Relaxed crystal structures

ZnBe2N2 (P-3m1), relaxed in r2SCAN:
{"group": "P-3m1", "cell": {"a": 2.939, "c": 5.124}, "sites": [["Zn", "1a", 0, 0, 0], ["Be", "2d", "1/3", "2/3", 0.6328], ["N", "2d", "1/3", "2/3", 0.283]]}

MgBe2Al2N4 (P-3m1), relaxed in r2SCAN:
{"group": "P-3m1", "cell": {"a": 2.997, "c": 10.235}, "sites": [["Mg", "1a", 0, 0, 0], ["Al", "2d", "2/3", "1/3", 0.2207], ["Be", "2d", "1/3", "2/3", 0.4334], ["N", "2d", "1/3", "2/3", 0.137], ["N", "2d", "2/3", "1/3", 0.3954]]}

MgBe2Ga2N4 (P-3m1), relaxed in r2SCAN:
{"group": "P-3m1", "cell": {"a": 3.034, "c": 10.43}, "sites": [["Mg", "1a", 0, 0, 0], ["Ga", "2d", "2/3", "1/3", 0.2204], ["Be", "2d", "1/3", "2/3", 0.4336], ["N", "2d", "1/3", "2/3", 0.1313], ["N", "2d", "2/3", "1/3", 0.3977]]}

Mg2Be4GaAl3N8 (P-3m1), relaxed in r2SCAN:
{"group": "P-3m1", "cell": {"a": 6.011, "c": 10.285}, "sites": [["Mg", "1a", 0, 0, 0], ["Mg", "3e", 0.5, 0, 0], ["Ga", "2d", "1/3", "2/3", 0.2223], ["Al", "6i", 0.8339, 0.1661, 0.2201], ["Be", "2d", "2/3", "1/3", 0.4303], ["Be", "6i", 0.1667, 0.8333, 0.4345], ["N", "2d", "2/3", "1/3", 0.1376], ["N", "6i", 0.1635, 0.8365, 0.1349], ["N", "2d", "1/3", "2/3", 0.4], ["N", "6i", 0.8336, 0.1664, 0.3947]]}

Mg3Be8Al6Si2N16 (P-3m1), relaxed in r2SCAN:
{"group": "P-3m1", "cell": {"a": 5.952, "c": 10.186}, "sites": [["Mg", "3e", 0.5, 0, 0], ["Si", "2d", "1/3", "2/3", 0.224], ["Al", "6i", 0.8345, 0.1655, 0.2187], ["Be", "2d", "2/3", "1/3", 0.4306], ["Be", "6i", 0.165, 0.835, 0.4331], ["N", "2d", "2/3", "1/3", 0.1347], ["N", "6i", 0.1778, 0.8222, 0.1493], ["N", "2d", "1/3", "2/3", 0.39], ["N", "6i", 0.8326, 0.1674, 0.3958]]}

CaBe2Al2N4 (P-3m1), relaxed in r2SCAN:
{"group": "P-3m1", "cell": {"a": 3.071, "c": 10.69}, "sites": [["Ca", "1a", 0, 0, 0], ["Al", "2d", "2/3", "1/3", 0.2336], ["Be", "2d", "1/3", "2/3", 0.4373], ["N", "2d", "1/3", "2/3", 0.1554], ["N", "2d", "2/3", "1/3", 0.401]]}

Mg3Be8Al6Ge2N16 (P-3m1), relaxed in r2SCAN:
{"group": "P-3m1", "cell": {"a": 5.993, "c": 10.274}, "sites": [["Mg", "3e", 0.5, 0, 0], ["Ge", "2d", "1/3", "2/3", 0.2263], ["Al", "6i", 0.8355, 0.1645, 0.2173], ["Be", "2d", "2/3", "1/3", 0.4269], ["Be", "6i", 0.1649, 0.8351, 0.435], ["N", "2d", "2/3", "1/3", 0.1362], ["N", "6i", 0.172, 0.828, 0.1443], ["N", "2d", "1/3", "2/3", 0.3996], ["N", "6i", 0.8334, 0.1666, 0.3943]]}

MgBe4Ga2Si2N8 (P2/c), relaxed in r2SCAN:
{"group": "P2/c", "cell": {"a": 10.431, "b": 5.965, "c": 5.127, "beta": 91.95}, "sites": [["Mg", "2e", 0, 0.2343, 0.25], ["Si", "4g", 0.2296, 0.3803, 0.4023], ["Ga", "4g", 0.2192, 0.8726, 0.3817], ["Be", "4g", 0.4332, 0.3692, 0.0744], ["Be", "4g", 0.4336, 0.8813, 0.0833], ["N", "4g", 0.1509, 0.8546, 0.0237], ["N", "4g", 0.1662, 0.393, 0.0799], ["N", "4g", 0.3938, 0.377, 0.4104], ["N", "4g", 0.3994, 0.8745, 0.4105]]}

MgBe4Al2Ge2N8 (P2/c), relaxed in r2SCAN:
{"group": "P2/c", "cell": {"a": 10.337, "b": 5.981, "c": 5.191, "beta": 89.53}, "sites": [["Mg", "2e", 0, 0.1453, 0.25], ["Ge", "4g", 0.2162, 0.378, 0.4283], ["Al", "4g", 0.2229, 0.8751, 0.4076], ["Be", "4g", 0.431, 0.3715, 0.0814], ["Be", "4g", 0.4346, 0.8783, 0.0871], ["N", "4g", 0.1457, 0.8806, 0.0754], ["N", "4g", 0.153, 0.3676, 0.0948], ["N", "4g", 0.3941, 0.377, 0.4192], ["N", "4g", 0.3978, 0.874, 0.4176]]}

Mg3Be8Al6GeSiN16 (P3m1), relaxed in r2SCAN:
{"group": "P3m1", "cell": {"a": 5.973, "c": 10.229}, "sites": [["Mg", "3d", 0.5007, 0.4993, 0], ["Ge", "1b", "1/3", "2/3", 0.2265], ["Si", "1c", "2/3", "1/3", 0.7763], ["Al", "3d", 0.8353, 0.1647, 0.2188], ["Al", "3d", 0.1652, 0.8348, 0.7829], ["Be", "1c", "2/3", "1/3", 0.4309], ["Be", "1b", "1/3", "2/3", 0.5736], ["Be", "3d", 0.1647, 0.8353, 0.4367], ["Be", "3d", 0.8348, 0.1652, 0.5687], ["N", "1c", "2/3", "1/3", 0.1367], ["N", "1b", "1/3", "2/3", 0.8658], ["N", "3d", 0.1715, 0.8285, 0.1444], ["N", "3d", 0.8218, 0.1782, 0.8508], ["N", "1b", "1/3", "2/3", 0.4002], ["N", "1c", "2/3", "1/3", 0.6106], ["N", "3d", 0.8327, 0.1673, 0.3964], ["N", "3d", 0.1667, 0.8333, 0.6064]]}

Mg3Be6Ga8Al2N16 (P-3m1), relaxed in r2SCAN:
{"group": "P-3m1", "cell": {"a": 6.143, "c": 10.525}, "sites": [["Mg", "3e", 0.5, 0, 0], ["Ga", "2d", "1/3", "2/3", 0.2229], ["Ga", "6i", 0.8407, 0.1593, 0.2052], ["Al", "2d", "2/3", "1/3", 0.4218], ["Be", "6i", 0.1607, 0.8393, 0.4258], ["N", "2d", "2/3", "1/3", 0.1345], ["N", "6i", 0.1738, 0.8262, 0.1364], ["N", "2d", "1/3", "2/3", 0.4019], ["N", "6i", 0.8401, 0.1599, 0.3917]]}

Mg3Be8Al6Ge2N16 (C2/m), relaxed in r2SCAN:
{"group": "C2/m", "cell": {"a": 10.391, "b": 5.98, "c": 10.27, "beta": 89.72}, "sites": [["Mg", "2a", 0, 0, 0], ["Mg", "4e", 0.25, 0.25, 0], ["Ge", "4i", 0.3403, 0, 0.214], ["Al", "4i", 0.8326, 0, 0.2284], ["Al", "8j", 0.5842, 0.2415, 0.2175], ["Be", "4i", 0.6668, 0, 0.4293], ["Be", "4i", 0.1655, 0, 0.4305], ["Be", "8j", 0.9176, 0.2472, 0.4349], ["N", "4i", 0.674, 0, 0.144], ["N", "4i", 0.1689, 0, 0.137], ["N", "8j", 0.9163, 0.2413, 0.1447], ["N", "4i", 0.3341, 0, 0.3898], ["N", "4i", 0.8326, 0, 0.4025], ["N", "8j", 0.5836, 0.248, 0.3945]]}

Mg3Be8Al6Ge2N16 (P-3m1), relaxed in r2SCAN:
{"group": "P-3m1", "cell": {"a": 6.249, "c": 9.468}, "sites": [["Mg", "3e", 0.5, 0, 0], ["Be", "2d", "1/3", "2/3", 0.1974], ["Be", "6i", 0.8598, 0.1402, 0.1738], ["Ge", "2d", "2/3", "1/3", 0.3353], ["Al", "6i", 0.1698, 0.8302, 0.3747], ["N", "2d", "2/3", "1/3", 0.1368], ["N", "6i", 0.1684, 0.8316, 0.1515], ["N", "2d", "1/3", "2/3", 0.3762], ["N", "6i", 0.831, 0.169, 0.3831]]}
